Relaxed structures: Fm-3m Al(100) on P4/mbm RbAlF4(001)

13 cells of Al(100) on 4 of RbAlF4(001), with [05-1] along [100]; the film is strained by +0.1% and +0.1% in the plane and +0.0% along its normal. The learned potential PET-MAD placed the film on the substrate, for up to three pairs of terminations. DFT then relaxed up to 6 Å on each side of the interface, with the rest of the substrate held and the rest of the film rigid, and the same atoms of each slab alone.

The interface (Al102F96Rb24), relaxed in r2SCAN+rVV10:
222
Lattice="10.149 0 0 0 10.149 0 0 0 44.8" pbc="T T F"
Rb 5.069 2.533 6.664
Rb 10.144 2.533 6.664
Rb 5.069 7.608 6.664
Rb 10.144 7.608 6.664
F 2.532 2.54 7.462
F 7.606 2.54 7.462
F 5.064 5.07 7.462
F 10.139 5.07 7.462
F 2.532 7.615 7.462
F 7.606 7.615 7.462
F 5.064 10.145 7.462
F 10.139 10.145 7.462
Al 5.068 -0.001 9.231
Al 10.142 -0.001 9.231
F 1.499 1.03 9.23
F 6.574 1.03 9.23
F 4.051 1.52 9.226
F 9.126 1.52 9.226
Al 2.531 2.537 9.231
Al 7.605 2.537 9.231
F 1.009 3.552 9.229
F 6.083 3.552 9.229
F 3.562 4.043 9.241
F 8.636 4.043 9.241
Al 5.068 5.074 9.231
Al 10.142 5.074 9.231
F 1.499 6.105 9.23
F 6.574 6.105 9.23
F 4.051 6.595 9.226
F 9.126 6.595 9.226
Al 2.531 7.612 9.231
Al 7.605 7.612 9.231
F 1.009 8.627 9.229
F 6.083 8.627 9.229
F 3.562 9.117 9.241
F 8.636 9.117 9.241
F 5.071 0.003 10.992
F 10.146 0.003 10.992
F 2.53 2.534 10.993
F 7.604 2.534 10.993
F 5.071 5.077 10.992
F 10.146 5.077 10.992
F 2.53 7.608 10.993
F 7.604 7.608 10.993
Rb 2.537 0 12.379
Rb 7.612 0 12.379
Rb 0 2.537 12.379
Rb 5.074 2.537 12.379
Rb 2.537 5.074 12.379
Rb 7.612 5.074 12.379
Rb 0 7.612 12.379
Rb 5.074 7.612 12.379
F 0 0 13.733
F 5.074 0 13.733
F 2.537 2.537 13.733
F 7.612 2.537 13.733
F 0 5.074 13.733
F 5.074 5.074 13.733
F 2.537 7.612 13.733
F 7.612 7.612 13.733
Al 0 0 15.496
Al 5.074 0 15.496
F 1.515 1.022 15.496
F 6.59 1.022 15.496
F 4.053 1.515 15.496
F 9.127 1.515 15.496
Al 2.537 2.537 15.496
Al 7.612 2.537 15.496
F 1.022 3.559 15.496
F 6.096 3.559 15.496
F 3.559 4.053 15.496
F 8.634 4.053 15.496
Al 0 5.074 15.496
Al 5.074 5.074 15.496
F 1.515 6.096 15.496
F 6.59 6.096 15.496
F 4.053 6.59 15.496
F 9.127 6.59 15.496
Al 2.537 7.612 15.496
Al 7.612 7.612 15.496
F 1.022 8.634 15.496
F 6.096 8.634 15.496
F 3.559 9.127 15.496
F 8.634 9.127 15.496
F 0 0 17.258
F 5.074 0 17.258
F 2.537 2.537 17.258
F 7.612 2.537 17.258
F 0 5.074 17.258
F 5.074 5.074 17.258
F 2.537 7.612 17.258
F 7.612 7.612 17.258
Rb 2.537 0 18.612
Rb 7.612 0 18.612
Rb 0 2.537 18.612
Rb 5.074 2.537 18.612
Rb 2.537 5.074 18.612
Rb 7.612 5.074 18.612
Rb 0 7.612 18.612
Rb 5.074 7.612 18.612
F 5.067 0.004 19.98
F 10.14 0.005 19.98
F 2.547 2.529 19.979
F 7.622 2.529 19.979
F 5.067 5.08 19.979
F 10.141 5.079 19.979
F 2.548 7.604 19.979
F 7.622 7.605 19.98
F 1.524 1.008 21.734
F 6.6 1.007 21.734
F 4.042 1.501 21.743
F 9.118 1.503 21.746
Al 2.537 2.533 21.743
Al 7.611 2.533 21.743
F 1.029 3.563 21.714
F 6.104 3.563 21.711
F 3.55 4.057 21.74
F 8.625 4.057 21.741
Al 0 5.071 21.743
Al 5.075 5.07 21.743
F 1.524 6.084 21.735
F 6.599 6.084 21.736
F 4.042 6.576 21.747
F 9.117 6.577 21.743
Al 2.536 7.609 21.743
Al 7.611 7.609 21.744
F 1.029 8.638 21.712
F 6.103 8.637 21.715
F 3.55 9.133 21.741
F 8.624 9.132 21.742
Al 0 10.145 21.743
Al 5.075 10.144 21.744
F 2.524 2.539 23.505
F 7.599 2.538 23.506
F 0.009 5.06 23.506
F 5.085 5.06 23.506
F 2.522 7.615 23.506
F 7.598 7.614 23.506
F 0.01 10.136 23.506
F 5.085 10.135 23.507
Rb 2.547 0.003 24.303
Rb 7.622 0.001 24.308
Rb 2.546 5.078 24.294
Rb 7.622 5.075 24.302
Al 9.685 0.29 28.035
Al 7.34 1.856 28.04
Al 1.099 2.633 28.03
Al 4.998 3.417 28.03
Al 0.314 6.532 28.031
Al 4.214 7.316 28.031
Al 8.12 8.095 28.035
Al 5.775 9.659 28.04
Al 3.438 1.075 28.058
Al 8.905 4.194 28.053
Al 2.657 4.974 28.087
Al 6.555 5.757 28.062
Al 1.875 8.873 28.056
Al 1.483 0.682 30.045
Al 5.391 1.464 30.042
Al 9.294 2.24 30.041
Al 6.949 3.802 30.046
Al 0.701 4.583 30.05
Al 8.513 6.148 30.045
Al 6.168 7.711 30.042
Al 10.069 8.486 30.04
Al 3.828 9.267 30.046
Al 7.731 10.049 30.04
Al 3.048 3.02 30.051
Al 4.61 5.366 30.051
Al 2.264 6.929 30.05
Al 9.681 0.289 32.032
Al 3.437 1.07 32.033
Al 7.341 1.851 32.032
Al 1.094 2.632 32.034
Al 4.999 3.413 32.034
Al 8.901 4.193 32.033
Al 2.656 4.975 32.035
Al 6.561 5.756 32.033
Al 0.313 6.537 32.033
Al 4.218 7.318 32.034
Al 8.12 8.098 32.032
Al 1.874 8.879 32.033
Al 5.78 9.66 32.032
Al 1.485 0.681 33.998
Al 5.389 1.462 33.998
Al 9.292 2.242 33.998
Al 3.046 3.023 33.998
Al 6.95 3.804 33.998
Al 0.704 4.584 33.998
Al 4.608 5.365 33.998
Al 8.511 6.146 33.998
Al 2.266 6.926 33.998
Al 6.169 7.707 33.998
Al 10.073 8.488 33.998
Al 3.827 9.268 33.998
Al 7.731 10.049 33.998
Al 9.682 0.29 36.01
Al 3.437 1.071 36.01
Al 7.34 1.852 36.01
Al 1.095 2.632 36.01
Al 4.998 3.413 36.01
Al 8.902 4.194 36.01
Al 2.656 4.974 36.01
Al 6.56 5.755 36.01
Al 0.314 6.536 36.01
Al 4.218 7.317 36.01
Al 8.121 8.097 36.01
Al 1.875 8.878 36.01
Al 5.779 9.659 36.01
Al 1.486 0.679 38.039
Al 5.39 1.46 38.039
Al 9.293 2.24 38.039
Al 3.048 3.021 38.039
Al 6.951 3.802 38.039
Al 0.706 4.583 38.039
Al 4.609 5.363 38.039
Al 8.513 6.144 38.039
Al 2.267 6.925 38.039
Al 6.171 7.705 38.039
Al 10.074 8.486 38.039
Al 3.829 9.267 38.039
Al 7.732 10.047 38.039

The strained slab of Fm-3m Al(100) alone (Al78), relaxed in r2SCAN+rVV10:
78
Lattice="10.149 0 0 0 10.149 0 0 0 24" pbc="T T F"
Al 9.683 0.287 7.058
Al 3.437 1.068 7.059
Al 7.341 1.849 7.059
Al 1.095 2.63 7.058
Al 4.999 3.41 7.058
Al 8.902 4.191 7.059
Al 2.657 4.972 7.058
Al 6.56 5.752 7.058
Al 0.315 6.533 7.059
Al 4.218 7.314 7.059
Al 8.121 8.094 7.058
Al 1.876 8.875 7.058
Al 5.779 9.656 7.059
Al 1.486 0.678 9.058
Al 5.389 1.458 9.058
Al 9.292 2.239 9.058
Al 3.047 3.02 9.058
Al 6.95 3.801 9.058
Al 0.705 4.581 9.058
Al 4.608 5.362 9.058
Al 8.512 6.143 9.058
Al 2.266 6.923 9.058
Al 6.17 7.704 9.058
Al 10.073 8.485 9.058
Al 3.828 9.265 9.058
Al 7.731 10.046 9.058
Al 9.682 0.287 11.044
Al 3.437 1.068 11.044
Al 7.34 1.849 11.044
Al 1.095 2.63 11.044
Al 4.998 3.41 11.044
Al 8.902 4.191 11.044
Al 2.656 4.972 11.044
Al 6.56 5.752 11.044
Al 0.314 6.533 11.044
Al 4.218 7.314 11.044
Al 8.121 8.094 11.044
Al 1.876 8.875 11.044
Al 5.779 9.656 11.044
Al 1.485 0.678 13.009
Al 5.388 1.458 13.009
Al 9.292 2.239 13.009
Al 3.046 3.02 13.009
Al 6.95 3.801 13.009
Al 0.704 4.581 13.009
Al 4.608 5.362 13.009
Al 8.511 6.143 13.009
Al 2.266 6.923 13.009
Al 6.169 7.704 13.009
Al 10.072 8.485 13.009
Al 3.827 9.265 13.009
Al 7.73 10.046 13.009
Al 9.682 0.287 15.021
Al 3.437 1.068 15.021
Al 7.34 1.849 15.021
Al 1.095 2.629 15.021
Al 4.998 3.41 15.021
Al 8.902 4.191 15.021
Al 2.656 4.971 15.021
Al 6.56 5.752 15.021
Al 0.314 6.533 15.021
Al 4.217 7.314 15.021
Al 8.121 8.094 15.021
Al 1.875 8.875 15.021
Al 5.779 9.656 15.021
Al 1.486 0.676 17.05
Al 5.39 1.457 17.05
Al 9.293 2.237 17.05
Al 3.048 3.018 17.05
Al 6.951 3.799 17.05
Al 0.706 4.58 17.05
Al 4.609 5.36 17.05
Al 8.513 6.141 17.05
Al 2.267 6.921 17.05
Al 6.17 7.702 17.05
Al 10.074 8.483 17.05
Al 3.829 9.264 17.05
Al 7.732 10.044 17.05
